Relaxed surfaces of HgGa2S4 (I-4)

Miller indices refer to the conventional cell with roughly a = 5.6 Å, c = 10.2 Å. A slab's termination, or an adsorbate's site, needn't be the most stable one. Unless it was free, the lattice is the bulk crystal's, which may come from another functional.

A (001) slab (12 Ga, 6 Hg and 24 S atoms), relaxed in r2SCAN+rVV10 with the first 16 atoms held:
42
Lattice="5.5411 0 0 0 11.0821 0 0 0 29.4419" pbc="T T F"
Ga 0 2.771 12.171
Ga 0 8.312 12.171
S 1.51 1.493 13.313
S 4.031 4.048 13.313
S 1.51 7.034 13.313
S 4.031 9.589 13.313
Hg 0 0 14.721
Ga 2.771 2.771 14.721
Hg 0 5.541 14.721
Ga 2.771 8.312 14.721
S 4.048 1.51 16.129
S 1.493 4.031 16.129
S 4.048 7.051 16.129
S 1.493 9.572 16.129
Ga 2.771 0 17.271
Ga 2.771 5.541 17.271
S 1.296 6.709 7.971
S 4.505 4.095 8.123
S 4.331 10.055 8.325
S 1.341 1.479 8.497
Ga 3.249 0.723 9.072
Ga 5.504 5.669 9.392
Hg 2.615 8.06 9.427
Hg 2.728 3.998 9.585
Ga 0.306 10.971 9.769
S 4.278 6.888 10.94
S 4.337 1.107 11.066
S 1.505 9.721 11.144
S 1.086 4.495 11.185
S 1.147 6.802 18.339
S 4.394 9.821 18.338
S 1.402 1.345 18.492
S 4.138 4.197 18.494
Hg 2.772 8.311 19.423
Ga 5.461 0.261 19.754
Ga 0.082 5.279 19.755
Hg 2.771 2.771 20.631
S 4.15 6.746 21.2
Ga 0 8.312 21.237
S 1.391 9.877 21.199
S 4.283 1.062 21.407
S 1.258 4.477 21.408
